Crystal record: ScBi2SeS3Cl (Cm)

ScBi2SeS3Cl was built from ScBi2S4Cl (C2/m; itself a constructed crystal) by replacing 25% of the S by Se in an ordered pattern.

We optimised the atoms and lattice with plane-wave PBEsol in VASP, keeping the symmetry. We then ran the hybrid HSE06 (VASP) on the result. For comparison we relaxed it with the machine-learned potential PET-OMat-S.

Computing times, on virtual CPUs of a shared Intel Xeon server
Method | k-points | One run
PBEsol (VASP) | 7×7×7 | not given
r2SCAN (GPAW) | 7×7×7 | 18 min on 8 CPUs
rMS-RPBEl (VASP) | 7×7×7 | not given
HSE06 (VASP) | 4×4×4 | not given
PET-OMat-S | n/a | under 1 s on 1 CPU
One run is the wall time to compute the 8-atom cell from scratch, at fixed geometry with those k-points, plus any analysis of its bands, orbitals and charges, which differs between methods.

Spin-orbit coupling is left out of the properties listed below, though the crystal holds Bi. The formation energy's elemental references include the S8 molecule.

{"space_group": "Cm (No. 8)", "abc_angstrom": [12.252, 3.852, 8.61], "angles": [90, 115.14, 90], "sites": [["Se", "2a", 0.8457, 0, 0.6753], ["S", "2a", 0.1581, 0, 0.3158], ["S", "2a", 0.6194, 0, 0.9451], ["S", "2a", 0.3779, 0, 0.0573], ["Cl", "2a", 0.5005, 0, 0.4975], ["Sc", "2a", 0.0021, 0, 0.0078], ["Bi", "2a", 0.7923, 0, 0.2707], ["Bi", "2a", 0.2039, 0, 0.7305]]}

Sc has 5 S at 2.53 to 2.60 and 1 Se at 2.68 Å.

At 0 K, PET-OMat-S finds no imaginary vibration in a supercell of 32 atoms.

Property | Method and value
Band gap (eV) | PBEsol gives 1.45, HSE06 gives 2.35
Formation energy (eV/atom) | PBEsol gives −0.975, PET-OMat-S gives −0.965
Volume per atom (Å³) | PBEsol gives 22.99, PET-OMat-S gives 25.85
Bulk modulus (GPa) | PET-OMat-S gives 30
Harmonic-mean electron mass (m_e) | PBEsol gives 0.250
Harmonic-mean hole mass (m_e) | PBEsol gives 0.63

In PBEsol the gap is indirect; the valence edge is mainly S p and Se p; the conduction edge is mainly Bi p and Sc d.